Relaxed surfaces of Hf2Te (C2/m)

Miller indices refer to the conventional cell with roughly a = 24.9 Å, b = 3.8 Å, c = 22.8 Å, beta = 111.2°. A slab's termination, or an adsorbate's site, needn't be the most stable one. Unless it was free, the lattice is the bulk crystal's, which may come from another functional.

A (114) slab (96 Hf and 48 Te atoms), relaxed in r2SCAN with the first 58 atoms held:
144
Lattice="12.5142 0 0 5.6106 26.7507 0 0 0 28.1661" pbc="T T F"
Hf 9.616 26.242 11.724
Hf 2.062 1.946 11.891
Te 4.65 12.127 11.87
Hf 11.267 7.328 11.977
Hf 12.776 4.35 12.124
Hf 9.224 9.842 12.08
Te 5.114 2.192 12.291
Hf 7.684 12.367 12.271
Te 12.237 10.123 12.446
Hf 5.679 14.863 12.395
Hf 3.682 4.727 12.495
Hf 10.691 12.642 12.64
Te 4.098 17.392 12.576
Hf 8.681 15.127 12.771
Te 1.647 6.775 12.953
Hf 7.127 17.66 12.954
Te 11.71 15.408 13.14
Hf 5.13 20.146 13.087
Hf 10.129 17.929 13.327
Te 16.064 22.666 13.274
Te 8.002 4.548 13.461
Hf 8.133 20.414 13.461
Hf 6.578 22.947 13.643
Te 11.162 20.682 13.839
Hf 17.083 25.432 13.774
Hf 5.967 6.597 13.92
Te 9.926 1.2 13.969
Hf 9.581 23.211 14.02
Te 4.535 9.132 14.124
Hf 7.576 25.707 14.144
Hf 0.425 1.482 14.335
Hf 9.387 6.974 14.291
Hf 10.897 3.996 14.438
Hf 7.587 9.377 14.524
Te 10.61 25.948 14.544
Hf 3.433 1.756 14.705
Hf 5.643 11.833 14.691
Hf 1.489 4.211 14.871
Te 4.077 14.391 14.851
Hf 10.693 9.593 14.958
Hf 12.203 6.615 15.105
Hf 8.651 12.107 15.061
Te 4.541 4.456 15.272
Hf 7.111 14.632 15.252
Te 11.664 12.388 15.426
Hf 5.106 17.128 15.376
Hf 3.109 6.992 15.476
Hf 10.118 14.907 15.621
Te 16.039 19.657 15.556
Hf 8.108 17.392 15.752
Te 13.588 9.04 15.934
Hf 6.554 19.925 15.934
Te 11.137 17.673 16.121
Hf 17.072 22.41 16.068
Hf 9.556 20.193 16.308
Te 15.491 24.931 16.255
Te 7.429 6.813 16.442
Hf 7.56 22.679 16.442
Te 9.402 0.444 6.988
Te 5.823 4.529 7.951
Hf 7.324 2.107 8.213
Hf 10.565 2.591 8.508
Te 5.456 9.921 8.591
Hf 17.415 26.582 8.645
Te 5.364 0.077 8.661
Hf 8.773 4.92 8.682
Hf 6.806 7.276 8.897
Hf 9.744 7.608 9.141
Te 12.665 8.009 9.129
Hf 8.156 26.639 9.149
Hf 0.807 2.175 9.191
Hf 11.811 5.212 9.263
Hf 8.288 10.123 9.308
Te 4.877 15.179 9.35
Hf 6.262 12.579 9.537
Hf 4.235 2.56 9.571
Hf 11.199 10.412 9.775
Hf 9.191 12.876 9.802
Te 12.122 13.196 9.846
Te 2.234 4.609 9.858
Hf 7.747 15.406 9.978
Te 4.338 20.45 10.021
Hf 5.716 17.854 10.233
Hf 10.666 15.657 10.465
Hf 8.655 18.131 10.475
Te 8.592 2.196 10.644
Te 11.594 18.438 10.566
Hf 7.202 20.674 10.682
Hf 6.559 4.33 10.869
Hf 5.201 23.119 10.873
Te 16.064 25.609 10.957
Hf 8.13 23.46 11.119
Te 5.085 6.871 11.165
Hf 10.103 20.901 11.157
Hf 9.956 4.701 11.405
Te 11.064 23.669 11.381
Hf 6.571 25.957 11.433
Hf 11.447 1.726 11.503
Hf 8.124 7.127 11.591
Hf 6.184 9.567 11.654
Hf 6.03 25.212 16.58
Hf 10.878 0.922 16.778
Hf 5.454 8.929 16.85
Te 10.615 22.939 16.809
Te 9.28 3.385 16.876
Hf 9.04 25.46 17.035
Hf 1.404 1.221 17.085
Hf 12.341 3.717 17.279
Hf 8.805 9.236 17.269
Hf 10.265 6.138 17.367
Te 4.456 1.468 17.514
Hf 7.116 11.656 17.509
Hf 5.147 14.147 17.552
Hf 13.484 6.406 17.726
Te 4.132 11.331 17.671
Hf 2.912 4.059 17.751
Hf 10.244 11.785 17.858
Hf 8.059 14.38 18.035
Hf 11.614 8.716 18.062
Te 3.659 16.616 18.143
Hf 6.589 16.906 18.225
Hf 4.581 19.405 18.238
Te 4.036 6.878 18.261
Hf 2.175 9.143 18.487
Hf 9.532 17.184 18.473
Te 10.905 14.62 18.658
Hf 7.487 19.648 18.717
Te 15.613 21.884 18.832
Hf 6.035 22.174 18.91
Hf 16.546 24.666 18.916
Hf 8.975 22.454 19.153
Te 10.362 19.867 19.351
Hf 6.941 24.909 19.385
Hf 10.285 3.2 19.544
Te 12.659 10.955 19.499
Te 9.466 0.369 19.554
Hf 12.392 0.685 19.551
Hf 2.818 0.95 19.83
Hf 11.674 5.901 20.001
Hf 0.739 3.417 20.075
Te 9.804 25.118 20.072
Te 8.899 5.519 20.339
Hf 2.158 6.008 20.271
Te 3.603 3.549 20.825

A (30-1) slab (72 Hf and 36 Te atoms), relaxed in r2SCAN:
108
Lattice="3.7871 0 0 0 63.9047 0 0 0 31.157" pbc="T T F"
Te 0 19.096 7.353
Te 0 15.334 7.603
Te 0 7.798 7.743
Te 0 11.568 7.682
Te 0 4.02 7.786
Hf 1.894 17.269 8.846
Hf 1.894 20.703 8.839
Hf 1.894 9.701 9.035
Hf 1.894 13.487 8.959
Hf 1.894 5.924 9.075
Hf 1.894 2.312 9.289
Te 0 22.342 10.282
Hf 0 19.116 10.491
Hf 0 11.624 10.741
Hf 0 15.425 10.677
Hf 0 0.53 10.76
Hf 0 7.826 10.804
Hf 0 4.036 10.917
Te 1.894 40.448 11.565
Te 1.894 36.69 11.803
Te 1.894 25.372 11.933
Te 1.894 29.157 11.907
Te 1.894 32.928 11.86
Hf 1.894 13.551 11.998
Hf 1.894 17.332 11.967
Hf 1.894 9.748 12.075
Hf 1.894 20.923 12.061
Hf 1.894 5.944 12.155
Hf 1.894 2.222 12.331
Te 1.894 62.948 12.427
Hf 0 38.616 13.054
Hf 0 42.046 13.058
Hf 0 23.444 13.209
Hf 0 27.253 13.223
Hf 0 31.053 13.2
Hf 0 34.84 13.152
Hf 0 15.47 13.73
Hf 0 19.278 13.724
Hf 0 11.672 13.778
Hf 0 7.889 13.852
Hf 0 4.097 13.982
Hf 0 0.343 14.259
Te 1.894 43.676 14.508
Hf 1.894 40.453 14.703
Hf 1.894 21.799 14.872
Hf 1.894 32.97 14.917
Hf 1.894 36.767 14.88
Te 1.894 17.356 15.009
Hf 1.894 25.382 14.975
Hf 1.894 29.163 14.966
Te 1.894 9.81 15.132
Te 1.894 13.577 15.058
Te 1.894 6.055 15.221
Te 1.894 2.285 15.406
Te 0 61.766 15.751
Te 0 57.996 15.936
Te 0 54.241 16.025
Te 0 46.695 16.148
Te 0 50.474 16.099
Hf 0 31.081 16.24
Hf 0 34.888 16.191
Hf 0 38.669 16.182
Hf 0 27.284 16.277
Hf 0 42.252 16.285
Hf 0 23.598 16.454
Te 0 20.375 16.649
Hf 1.894 63.708 16.898
Hf 1.894 59.954 17.175
Hf 1.894 56.162 17.305
Hf 1.894 44.773 17.433
Hf 1.894 48.581 17.427
Hf 1.894 52.379 17.379
Hf 1.894 36.798 17.934
Hf 1.894 40.607 17.948
Hf 1.894 29.211 18.005
Hf 1.894 32.998 17.957
Hf 1.894 22.005 18.099
Hf 1.894 25.435 18.103
Te 0 1.103 18.73
Hf 0 61.829 18.826
Hf 0 58.107 19.002
Hf 0 43.128 19.096
Hf 0 54.303 19.082
Te 0 34.894 19.25
Te 0 38.679 19.224
Hf 0 46.719 19.189
Hf 0 50.5 19.159
Te 0 31.123 19.297
Te 0 27.361 19.354
Te 0 23.603 19.592
Hf 1.894 60.015 20.24
Hf 1.894 52.427 20.416
Hf 1.894 56.225 20.353
Hf 1.894 63.521 20.397
Hf 1.894 48.626 20.48
Hf 1.894 44.935 20.666
Te 1.894 41.709 20.875
Hf 0 61.739 21.868
Hf 0 54.35 22.122
Hf 0 58.127 22.082
Hf 0 50.564 22.198
Hf 0 43.348 22.318
Hf 0 46.782 22.311
Te 1.894 56.253 23.414
Te 1.894 60.031 23.371
Te 1.894 52.483 23.475
Te 1.894 48.717 23.554
Te 1.894 44.955 23.804

A (11-4) slab (96 Hf and 48 Te atoms), relaxed in r2SCAN with the first 52 atoms held:
144
Lattice="12.5142 0 0 -2.3193 25.3603 0 0 0 27.4168" pbc="T T F"
Hf -0.257 20.254 11.449
Te 7.607 18.046 11.455
Te 6.369 4.474 11.582
Hf 10.974 6.68 11.566
Hf 10.62 17.798 11.844
Te 2.795 19.961 11.816
Hf 9.403 4.179 11.945
Te 1.488 6.428 11.955
Hf 8.58 15.34 12.164
Hf 1.113 17.543 12.228
Hf 7.362 1.722 12.265
Hf -0.104 3.925 12.329
Te 6.988 12.837 12.538
Hf -0.927 15.086 12.548
Hf 10.37 1.467 12.649
Te 3.361 24.664 12.677
Hf 10.016 12.585 12.927
Te 2.107 14.791 12.911
Te 0.869 1.219 13.038
Hf 6.414 24.371 13.044
Hf 7.996 10.123 13.248
Te -0.099 22.931 13.207
Hf 0.505 12.321 13.304
Hf 4.221 21.961 13.368
Hf 9.52 24.037 13.394
Te 6.39 7.635 13.629
Hf 10.998 9.863 13.627
Hf 10.457 20.853 13.788
Hf 7.641 21.741 13.849
Hf 9.419 7.371 14.01
Te 1.513 9.599 14.009
Hf 8.577 18.557 14.243
Hf 7.398 4.912 14.333
Hf 1.363 20.633 14.269
Hf -0.093 7.111 14.389
Te 5.683 19.663 14.43
Te 7.034 16.014 14.599
Hf -0.83 18.222 14.593
Te 5.796 2.442 14.726
Hf 10.401 4.648 14.71
Hf 10.047 15.766 14.988
Te 2.222 17.93 14.96
Hf 8.83 2.147 15.089
Te 0.915 4.396 15.099
Hf 8.007 13.308 15.309
Hf 0.54 15.512 15.372
Hf 4.47 25.05 15.41
Hf 11.837 1.893 15.473
Te 6.415 10.805 15.682
Hf 11.014 13.054 15.693
Te 2.788 22.632 15.821
Hf 7.477 24.796 15.793
Te -0.111 14.125 7.359
Hf 11.265 0.323 7.809
Hf 10.383 11.568 7.933
Te 8.303 19.801 8.013
Te 6.79 23.862 8.02
Hf -0.894 24.532 8.016
Te 7.143 6.421 8.139
Hf 0.191 21.946 8.147
Hf 9.645 22.384 8.144
Hf 8.61 9.075 8.234
Hf 0.664 11.512 8.327
Te 1.849 8.607 8.446
Hf 11.474 8.883 8.431
Te 3.259 21.707 8.422
Hf 2.241 24.347 8.522
Hf -1.345 19.629 8.733
Hf 9.974 6.309 8.827
Hf 8 3.831 9.23
Te 7.764 14.72 9.179
Hf 9.158 17.293 9.15
Te 6.421 1.263 9.312
Hf 0.41 6.163 9.278
Hf -0.424 16.938 9.329
Hf 1.593 19.433 9.274
Hf 10.924 3.532 9.458
Te 2.52 16.688 9.508
Te 1.305 3.416 9.606
Hf 10.631 14.431 9.692
Hf 9.368 1.032 9.885
Hf 8.535 12.064 10.155
Hf 1.037 14.252 10.228
Hf 4.736 23.875 10.2
Hf 12.434 0.822 10.345
Te 2.835 0.066 10.418
Te 6.905 9.655 10.499
Hf -0.994 11.799 10.641
Hf -1.392 22.914 10.624
Hf 8.268 23.762 10.639
Te 2.115 11.624 10.838
Hf 9.974 9.348 10.94
Hf 1.865 22.716 10.965
Hf 7.929 6.941 11.148
Hf 9.147 20.587 11.059
Hf 0.53 9.15 11.223
Te 6.281 21.675 11.244
Hf 9.456 10.558 16.016
Te 1.556 12.774 16.052
Te -1.977 24.583 16.146
Hf 5.821 22.346 16.154
Hf 7.387 8.094 16.408
Te -0.667 20.965 16.404
Hf -0.018 10.298 16.476
Hf 9.022 22.062 16.535
Hf 10.46 7.898 16.692
Hf 3.683 19.932 16.703
Te 5.794 5.631 16.798
Hf 9.887 18.819 16.891
Hf 7.141 19.708 16.887
Hf 8.909 5.454 16.995
Te 1.012 7.584 17.138
Hf 8.012 16.52 17.301
Hf 0.681 18.598 17.346
Hf 6.876 3.015 17.407
Hf 11.894 5.18 17.483
Hf 10.992 16.156 17.797
Hf 9.804 2.826 17.935
Te 6.579 13.916 18.011
Te 5.391 0.597 18.131
Hf 9.473 13.658 18.137
Te 5.363 17.725 18.134
Hf 8.363 0.331 18.312
Hf 7.469 11.118 18.337
Te 1.452 15.927 18.348
Te 0.155 2.518 18.445
Hf -0.094 13.384 18.372
Hf 4.064 23.243 18.369
Hf 8.966 25.299 18.46
Hf 10.42 10.923 18.78
Hf 7.014 22.997 18.865
Hf 5.389 20.641 19.014
Hf 8.94 8.369 19.196
Te 6.056 8.661 19.169
Hf 2.867 18.419 19.151
Hf 7.25 5.732 19.31
Hf 8.626 20.163 19.258
Hf -0.706 8.172 19.396
Te 0.745 10.809 19.488
Te 2.478 21.111 19.516
Te -1.29 18.582 19.554
Te 9.856 22.728 19.567
Hf 10.038 5.687 19.703
Te 8.033 3.111 20.271

A (311) slab (96 Hf and 48 Te atoms), relaxed in r2SCAN with the first 54 atoms held:
144
Lattice="13.6121 0 0 5.6849 22.3525 0 0 0 27.8636" pbc="T T F"
Te 10.281 17.948 11.536
Hf 9.157 2.278 11.608
Te 14.073 2.951 11.576
Te 11.777 6.096 11.655
Te 16.326 12.17 11.915
Hf 5.521 16.16 11.998
Hf 6.975 4.295 12.101
Hf 8.314 20.155 12.072
Hf 9.829 8.255 12.216
Hf 16.759 18.271 12.368
Hf 4.661 6.371 12.512
Hf 6 22.232 12.483
Hf 7.454 10.367 12.586
Te 10.261 14.357 12.669
Te 14.811 20.431 12.929
Te 6.83 1.223 13.008
Hf 11.745 1.896 12.976
Te 2.694 8.579 13.048
Hf 5.498 12.543 13.138
Hf 8.281 16.528 13.211
Hf 9.831 4.606 13.378
Hf 4.432 2.811 13.534
Hf 16.748 14.655 13.514
Hf 5.911 18.652 13.579
Te 3.121 0.225 13.725
Hf 7.426 6.751 13.723
Te 10.238 10.755 13.805
Te 2.588 4.992 14.138
Te 14.768 16.816 14.059
Hf 17.581 20.819 14.14
Hf 1.278 2.407 14.329
Hf 5.484 8.919 14.284
Hf 8.259 12.916 14.349
Hf 9.491 0.612 14.485
Hf 3.114 11.043 14.653
Hf 5.897 15.027 14.726
Te 8.701 18.992 14.816
Hf 7.577 3.321 14.887
Te 12.492 3.995 14.855
Te 10.196 7.14 14.935
Te 14.745 13.213 15.194
Hf 17.552 17.204 15.277
Hf 5.395 5.339 15.38
Hf 6.734 21.199 15.352
Hf 8.248 9.299 15.495
Hf 15.178 19.315 15.648
Hf 12.347 0.923 15.763
Hf 3.081 7.415 15.791
Hf 5.874 11.41 15.866
Te 8.681 15.401 15.949
Te 13.23 21.474 16.208
Te 5.249 2.267 16.288
Hf 10.165 2.94 16.256
Te 14.726 9.622 16.328
Te 9.38 17.176 6.765
Te 11.063 4.306 7.278
Te 4.855 14.836 7.416
Te 6.031 2.893 7.541
Hf 9.106 11.069 7.696
Hf 6.951 18.879 7.678
Hf 8.523 6.501 7.767
Te 1.783 1.656 8.041
Hf 4.289 0.619 8.21
Hf 6.442 8.716 8.199
Hf 18.413 20.891 8.168
Hf 10.915 1.49 8.264
Te 10.845 13.309 8.4
Hf 7.215 16.031 8.412
Hf 7.879 13.463 8.469
Te 4.463 11.032 8.589
Hf 8.653 3.457 8.854
Hf 11.127 6.75 8.937
Hf 9.554 18.978 8.895
Hf 4.716 17.403 9.08
Hf 6.228 5.346 9.252
Hf 7.556 21.218 9.327
Te 8.519 0.412 9.407
Hf 9.061 8.914 9.351
Te 16.322 19.434 9.584
Te 4.262 7.471 9.722
Hf 13.228 0.875 9.768
Hf 7.1 11.186 9.884
Hf 9.673 15.544 9.943
Hf 4.821 13.591 10.054
Hf 11.426 3.604 10.242
Hf 6.004 1.808 10.3
Te 11.734 9.562 10.306
Hf 7.379 17.794 10.513
Te 10.536 21.396 10.471
Hf 8.915 5.765 10.593
Te 16.408 15.755 10.737
Hf 9.79 11.881 10.775
Hf 2.885 1.301 10.903
Te 4.146 3.952 10.86
Hf 5.456 19.874 10.948
Hf 6.978 7.883 11.095
Hf 16.662 21.951 11.202
Hf 4.628 9.968 11.348
Hf 7.484 14.007 11.363
Hf 3.911 13.563 16.501
Hf 6.767 17.602 16.515
Hf 8.344 5.619 16.662
Hf 18.029 19.688 16.768
Hf 5.939 7.696 16.916
Te 1.564 1.266 17.003
Hf 2.825 3.917 16.961
Te 8.599 11.815 17.127
Hf 15.217 15.69 17.089
Hf 16.092 21.806 17.271
Te 14.47 6.175 17.393
Hf 4.015 9.776 17.351
Hf 7.896 1.614 17.621
Hf 13.318 3.41 17.564
Te 13.273 18.008 17.558
Hf 6.574 13.979 17.81
Hf 15.334 12.027 17.92
Hf 4.295 16.384 17.98
Hf 6.094 4.342 18.095
Te 7.133 20.099 18.142
Te 8.685 8.136 18.279
Te 10.803 4.806 18.456
Hf 3.839 6.352 18.536
Hf 15.946 18.656 18.513
Hf 18.779 22.224 18.612
Hf 6.679 10.168 18.784
Hf 13.88 20.821 18.927
Hf 10.669 1.761 19.01
Hf 15.453 8.593 18.969
Te 6.932 16.539 19.274
Hf 17.128 14.107 19.395
Hf 4.179 11.539 19.451
Te 14.162 14.261 19.464
Hf 8.407 3.728 19.6
Hf 1.421 4.599 19.653
Hf 6.594 6.679 19.696
Hf 4.953 18.854 19.665
Te 3.927 3.562 19.822
Hf 16.484 21.07 20.097
Hf 4.443 8.691 20.185
Hf 15.901 16.502 20.167
Te 13.291 2.325 20.323
Te 6.54 12.734 20.447
Te 8.259 0.912 20.586
Te 15.627 10.394 21.099

A (11-6) slab (96 Hf and 48 Te atoms), relaxed in r2SCAN with the first 72 atoms held:
144
Lattice="12.5142 0 0 -1.1733 30.0883 0 0 0 23.7751" pbc="T T F"
Te 12.218 2.603 10.222
Te 8.546 11.463 10.15
Te 9.234 16.748 10.16
Te 9.828 22.056 10.172
Te 10.426 27.371 10.192
Hf 9.405 8.676 10.261
Te 5.085 9.658 10.306
Hf 10.227 13.914 10.253
Hf 10.836 19.246 10.292
Hf 11.434 24.568 10.319
Hf 1.248 5.164 10.405
Hf 3.127 7.504 10.44
Hf 11.598 11.1 10.448
Hf -0.496 29.896 10.35
Hf -0.246 16.384 10.453
Hf 0.343 21.718 10.489
Hf 0.94 27.043 10.52
Hf 2.718 2.279 10.55
Hf 0.721 13.585 10.575
Hf 1.325 18.909 10.605
Hf 1.922 24.235 10.636
Hf 4.354 4.764 10.677
Hf 0.311 8.36 10.685
Hf 2.191 10.7 10.72
Hf 2.511 29.568 10.672
Te 10.867 6.206 10.819
Hf 2.761 16.056 10.775
Hf 3.345 21.384 10.806
Hf 3.943 26.707 10.833
Hf 5.725 1.95 10.872
Hf 6.547 7.188 10.864
Te 3.734 13.261 10.903
Te 4.353 18.581 10.933
Te 7.406 4.401 10.975
Te 4.951 23.897 10.954
Te 5.545 29.204 10.966
Te 7.973 8.819 12.8
Te 8.661 14.104 12.81
Te 9.255 19.412 12.822
Te 9.853 24.727 12.842
Hf 8.832 6.032 12.911
Hf 9.654 11.27 12.903
Hf 10.263 16.602 12.942
Te 10.472 30.047 12.872
Te 4.512 7.014 12.956
Hf 10.861 21.924 12.969
Hf 11.445 27.253 13
Hf 0.675 2.52 13.055
Hf 2.554 4.86 13.09
Hf 11.025 8.456 13.098
Hf 11.695 13.74 13.103
Hf -0.23 19.074 13.139
Hf 0.148 10.941 13.225
Hf 0.367 24.4 13.17
Hf 0.971 29.723 13.2
Hf 3.781 2.12 13.327
Hf 12.252 5.716 13.335
Hf 0.751 16.265 13.255
Hf 1.349 21.591 13.286
Hf 1.938 26.924 13.323
Hf 1.617 8.056 13.37
Hf 2.188 13.412 13.425
Te 10.294 3.562 13.469
Hf 5.974 4.544 13.514
Hf 2.772 18.74 13.456
Hf 3.37 24.063 13.483
Hf 3.979 29.394 13.522
Te 6.833 1.757 13.625
Te 3.161 10.617 13.553
Te 3.78 15.937 13.583
Te 4.378 21.253 13.604
Te 4.972 26.56 13.616
Te 5.523 12.03 7.01
Te 9.468 14.086 7.163
Te 10.038 19.355 7.24
Te 0.454 5.149 7.275
Te 10.613 24.674 7.27
Te 11.22 29.974 7.272
Hf 1.266 2.418 7.817
Hf 3.636 10.066 7.825
Hf 10.102 11.371 7.781
Hf -0.177 13.739 7.807
Hf 10.878 16.574 7.752
Hf 0.394 19.036 7.818
Hf 11.435 21.889 7.769
Hf 0.973 24.353 7.847
Hf -0.491 27.201 7.79
Hf 3.301 4.91 7.927
Hf 1.742 7.737 7.928
Hf 1.307 16.248 7.937
Hf 1.569 29.673 7.893
Te 7.122 1.793 7.98
Hf 4.212 2.125 8.02
Hf 4.844 7.375 8.046
Te 11.411 8.836 8.003
Te 4.216 15.949 7.985
Te 4.791 21.244 7.997
Hf 1.856 21.567 7.96
Te 5.372 26.562 8.009
Hf 2.446 26.88 7.989
Te 7.838 7.132 8.139
Hf 0.886 10.991 8.07
Hf 2.88 13.244 8.162
Hf 3.312 18.715 8.249
Hf 7.026 9.892 8.301
Hf 3.884 24.034 8.272
Hf 4.483 29.364 8.303
Hf 6.227 4.607 8.358
Hf 9.152 8.613 15.417
Hf 8.354 3.328 15.474
Hf 9.723 13.944 15.472
Hf 10.322 19.274 15.503
Hf 10.894 24.593 15.526
Te 7.541 6.087 15.636
Hf 11.326 30.064 15.613
Hf 1.979 2.229 15.705
Hf 10.535 5.845 15.729
Te 3.968 4.384 15.772
Hf 1.124 5.483 15.847
Hf 12.078 8.31 15.849
Hf 11.167 11.095 15.755
Te 8.258 11.427 15.795
Hf 11.76 16.428 15.786
Te 8.834 16.747 15.766
Hf -0.164 21.741 15.815
Te 9.415 22.064 15.778
Hf 0.385 27.06 15.838
Te 9.99 27.359 15.79
Hf 11.743 3.154 15.95
Hf 0.123 13.636 15.882
Hf 0.718 18.955 15.928
Hf 5.278 1.849 15.994
Hf 1.599 10.802 15.959
Hf 2.183 16.107 15.985
Hf 2.771 21.419 16.007
Hf 1.297 24.272 15.957
Hf 3.328 26.734 16.023
Hf 1.868 29.569 15.968
Te 2.411 8.071 16.5
Te 2.986 13.334 16.503
Te 3.593 18.634 16.505
Te 4.168 23.953 16.536
Te 4.738 29.223 16.612
Te 9.856 1.19 16.765

A (110) slab (72 Hf and 36 Te atoms), relaxed in r2SCAN with the first 42 atoms held:
108
Lattice="12.5142 0 0 -4.6114 21.3344 0 0 0 26.2268" pbc="T T F"
Hf 9.96 0.801 11.007
Te 0.342 8.226 11.03
Te 0.296 4.444 11.237
Te 5.315 17.74 11.252
Hf 0.262 0.048 11.482
Te 5.269 13.958 11.46
Te 5.244 10.187 11.67
Hf 8.328 17.769 11.712
Te 5.223 6.427 11.88
Hf 8.297 13.984 11.922
Hf 3.682 0.154 12
Te 5.108 2.684 12.075
Hf 8.273 10.198 12.134
Hf -1.179 17.789 12.172
Hf 8.257 6.402 12.347
Hf -1.214 13.993 12.382
Hf 8.16 2.664 12.544
Hf -1.239 10.212 12.593
Te 3.391 20.8 12.702
Hf -1.25 6.424 12.807
Hf 11.267 2.6 13.024
Hf 6.285 19.796 13.203
Hf 6.288 15.972 13.42
Te 1.647 1.596 13.525
Hf 6.277 12.184 13.634
Hf -3.122 19.732 13.682
Hf 6.252 8.403 13.844
Hf -3.219 15.993 13.88
Hf 6.216 4.607 14.055
Hf 9.279 12.198 14.093
Hf 5.967 0.908 14.227
Te -0.07 19.712 14.152
Hf 9.254 8.411 14.304
Te -0.185 15.969 14.347
Hf 9.224 4.627 14.515
Te -0.206 12.209 14.557
Hf 9.387 1.013 14.745
Te -0.231 8.438 14.767
Te -0.277 4.656 14.975
Te 4.742 17.952 14.989
Hf 12.203 0.26 15.219
Te 4.696 14.17 15.197
Te 6.105 14.173 7.518
Hf -2.889 20.161 7.543
Te 10.582 4.193 7.62
Te 5.964 10.096 7.792
Te 5.953 6.198 8.047
Te 5.913 2.271 8.149
Hf 8.648 17.522 8.166
Hf 8.726 13.733 8.385
Hf -1.015 17.982 8.396
Hf 8.669 10.041 8.536
Hf -0.302 21.162 8.495
Hf 8.692 6.28 8.696
Te 4.119 20.759 8.696
Hf 8.738 2.346 8.879
Hf -0.851 13.639 8.973
Hf -0.916 10.11 9.199
Hf -0.928 6.308 9.363
Te 2.126 1.236 9.514
Hf 6.853 19.581 9.529
Hf 11.864 2.356 9.554
Hf 6.867 15.787 9.766
Hf 6.729 12.003 9.853
Hf 6.718 8.24 10.051
Hf -2.614 15.815 10.14
Hf 6.726 4.409 10.246
Hf -2.556 19.503 10.204
Te 0.363 15.845 10.403
Hf 6.571 0.689 10.526
Hf 9.903 11.987 10.467
Te 0.594 19.42 10.49
Hf 9.795 8.241 10.614
Hf 9.773 4.417 10.778
Te 0.5 11.998 10.926
Te 4.538 10.398 15.301
Hf 7.779 17.979 15.449
Hf 7.757 14.154 15.613
Hf 3.078 0.373 15.701
Te 4.444 2.975 15.737
Te 4.675 6.551 15.824
Hf 7.648 10.409 15.76
Hf 7.593 2.893 16.023
Hf -1.688 17.987 15.98
Hf 7.651 6.581 16.087
Hf -1.681 14.156 16.175
Hf -1.692 10.393 16.374
Hf 10.685 6.608 16.46
Hf 10.699 2.815 16.698
Hf 5.688 20.039 16.672
Te 2.912 21.16 16.712
Hf 5.965 16.088 16.864
Hf 5.953 12.286 17.028
Hf 5.888 8.757 17.254
Hf -3.7 20.049 17.348
Te 0.918 1.637 17.531
Hf 8.86 16.116 17.531
Hf 5.34 1.234 17.732
Hf 8.883 12.355 17.691
Hf 6.052 4.414 17.83
Hf 8.825 8.663 17.842
Hf 8.904 4.874 18.061
Te -0.875 20.124 18.077
Te -0.915 16.198 18.18
Te -0.927 12.3 18.434
Te 6.97 18.202 18.606
Hf 7.927 2.235 18.684
Te -1.068 8.222 18.709
